Relaxed structures from a DFT study of these cases:
- P in place of one Si atom 0.6 Å below the Ni-terminated δ-Ni2Si(100) surface; axes b < a < c
- P in place of one Si atom 3.1 Å below the Ni-terminated δ-Ni2Si(100) surface; axes b < a < c
- P in place of one Si atom 3.5 Å below the Ni-terminated δ-Ni2Si(100) surface; axes b < a < c

They can include metastable forms, forms that only their symmetry keeps from distorting, and reference structures, such as a clean host or a free molecule. Many lattices were held, and may come from another functional. Learned potentials proposed many of the starting structures, and made any amorphous part.

A slab (40 Ni, 1 P and 19 Si atoms), relaxed in rev-vdW-DF2 with the first 24 atoms held:
60
Lattice="7.9554 0 0 -3.4654 6.5672 0 0 0 25.6" pbc="T T F"
Ni 0.833 1.489 5.5
Ni -0.9 4.773 5.5
Ni 3.056 2.662 6.145
Ni 1.323 5.945 6.145
Si 6.811 0.446 6.372
Si 5.078 3.729 6.372
Si 2.833 0.446 6.732
Si 1.101 3.729 6.732
Ni -0.922 2.662 6.958
Ni -2.655 5.945 6.958
Ni 4.811 1.489 7.603
Ni 3.078 4.773 7.603
Ni 1.412 1.794 8.006
Ni -0.321 5.078 8.006
Ni 7.145 0.622 8.652
Ni 5.412 3.905 8.652
Si 3.39 2.838 8.878
Si 1.657 6.122 8.878
Si -0.588 2.838 9.238
Si -2.321 6.122 9.238
Ni 3.167 0.622 9.464
Ni 1.434 3.905 9.464
Ni 5.39 1.794 10.109
Ni 3.657 5.078 10.109
Ni 0.819 1.481 10.53
Ni -0.91 4.767 10.534
Ni 3.056 2.661 11.141
Ni 1.318 5.942 11.129
Si 6.812 0.446 11.395
Si 5.081 3.73 11.385
Si 2.829 0.435 11.749
Si 1.09 3.73 11.749
Ni -0.916 2.668 12.035
Ni -2.646 5.946 12.035
Ni 4.803 1.464 12.575
Ni 3.054 4.779 12.575
Ni 1.413 1.794 13.007
Ni -0.336 5.069 13.044
Ni 7.16 0.629 13.649
Ni 5.415 3.906 13.636
Si 3.386 2.835 13.883
Si 1.696 6.141 13.953
Si -0.647 2.811 14.369
Si -2.376 6.087 14.368
Ni 3.144 0.577 14.453
Ni 1.386 3.91 14.453
Ni 5.299 1.797 15.016
Ni 3.608 5.001 15.016
Ni 0.957 1.553 15.472
Ni -0.955 4.743 15.693
Ni 3.035 2.65 16.104
Ni 1.304 5.934 16.184
Si 2.747 0.428 16.758
Ni -0.946 2.409 16.752
Si 1.039 3.666 16.758
Si 5.05 3.713 16.769
Ni -2.877 6.067 16.752
P 6.533 0.297 17.342
Ni 4.713 1.495 17.439
Ni 3.029 4.687 17.44

A slab (40 Ni, 1 P and 19 Si atoms), relaxed in rev-vdW-DF2 with the first 24 atoms held:
60
Lattice="7.9554 0 0 -3.4654 6.5672 0 0 0 25.6" pbc="T T F"
Ni 0.833 1.489 5.5
Ni -0.9 4.773 5.5
Ni 3.056 2.662 6.145
Ni 1.323 5.945 6.145
Si 6.811 0.446 6.372
Si 5.078 3.729 6.372
Si 2.833 0.446 6.732
Si 1.101 3.729 6.732
Ni -0.922 2.662 6.958
Ni -2.655 5.945 6.958
Ni 4.811 1.489 7.603
Ni 3.078 4.773 7.603
Ni 1.412 1.794 8.006
Ni -0.321 5.078 8.006
Ni 7.145 0.622 8.652
Ni 5.412 3.905 8.652
Si 3.39 2.838 8.878
Si 1.657 6.122 8.878
Si -0.588 2.838 9.238
Si -2.321 6.122 9.238
Ni 3.167 0.622 9.464
Ni 1.434 3.905 9.464
Ni 5.39 1.794 10.109
Ni 3.657 5.078 10.109
Ni 0.802 1.462 10.54
Ni -0.939 4.762 10.54
Ni 3.044 2.656 11.128
Ni 1.311 5.94 11.128
Si 6.801 0.432 11.41
Si 5.061 3.729 11.41
Si 2.812 0.436 11.738
Si 1.072 3.715 11.728
Ni -0.94 2.653 12.042
Ni -2.649 5.949 12.117
Ni 4.77 1.468 12.589
Ni 3.031 4.748 12.583
Ni 1.393 1.822 13.01
Ni -0.31 5.05 13.011
Ni 7.152 0.603 13.67
Ni 5.399 3.923 13.67
Si 3.384 2.828 13.927
Si 1.644 6.125 13.926
Si -0.659 2.801 14.355
P -2.429 6.065 14.409
Ni 3.052 0.562 14.457
Ni 1.383 3.88 14.478
Ni 5.296 1.747 15.038
Ni 3.592 5.045 15.049
Ni 0.846 1.471 15.548
Ni -0.907 4.795 15.548
Ni 2.979 2.62 16.138
Ni 1.245 5.908 16.137
Ni -1.006 2.618 16.728
Si 2.777 0.417 16.825
Si 1.027 3.691 16.79
Ni -2.741 5.901 16.759
Si 6.668 0.372 16.908
Si 4.936 3.653 16.908
Ni 4.724 1.444 17.448
Ni 2.979 4.722 17.449

A slab (40 Ni, 1 P and 19 Si atoms), relaxed in rev-vdW-DF2 with the first 24 atoms held:
60
Lattice="7.9554 0 0 -3.4654 6.5672 0 0 0 25.6" pbc="T T F"
Ni 0.833 1.489 5.5
Ni -0.9 4.773 5.5
Ni 3.056 2.662 6.145
Ni 1.323 5.945 6.145
Si 6.811 0.446 6.372
Si 5.078 3.729 6.372
Si 2.833 0.446 6.732
Si 1.101 3.729 6.732
Ni -0.922 2.662 6.958
Ni -2.655 5.945 6.958
Ni 4.811 1.489 7.603
Ni 3.078 4.773 7.603
Ni 1.412 1.794 8.006
Ni -0.321 5.078 8.006
Ni 7.145 0.622 8.652
Ni 5.412 3.905 8.652
Si 3.39 2.838 8.878
Si 1.657 6.122 8.878
Si -0.588 2.838 9.238
Si -2.321 6.122 9.238
Ni 3.167 0.622 9.464
Ni 1.434 3.905 9.464
Ni 5.39 1.794 10.109
Ni 3.657 5.078 10.109
Ni 0.818 1.481 10.544
Ni -0.926 4.759 10.542
Ni 1.308 5.938 11.087
Ni 3.057 2.664 11.162
Si 6.808 0.444 11.383
Si 5.067 3.724 11.411
Si 2.804 0.436 11.728
Si 1.074 3.712 11.727
Ni -0.93 2.659 12.048
Ni -2.662 5.941 12.048
Ni 4.79 1.392 12.602
Ni 2.985 4.81 12.602
Ni -0.259 5.112 13.037
Ni 1.414 1.797 13.051
Ni 7.132 0.616 13.66
Ni 5.444 3.923 13.653
Si 3.42 2.854 13.892
P 1.709 6.15 14.029
Si -0.61 2.818 14.36
Si -2.35 6.115 14.359
Ni 3.171 0.597 14.482
Ni 1.415 3.924 14.481
Ni 5.356 1.804 15.055
Ni 3.645 5.045 15.055
Ni 0.904 1.527 15.575
Ni -0.854 4.798 15.597
Ni 3.035 2.651 16.117
Ni 1.316 5.942 16.159
Si 2.817 0.447 16.81
Ni -0.941 2.633 16.766
Si 1.092 3.716 16.81
Si 5.008 3.692 16.812
Ni -2.69 5.946 16.766
Si 6.73 0.403 16.983
Ni 4.765 1.487 17.453
Ni 3.051 4.736 17.453
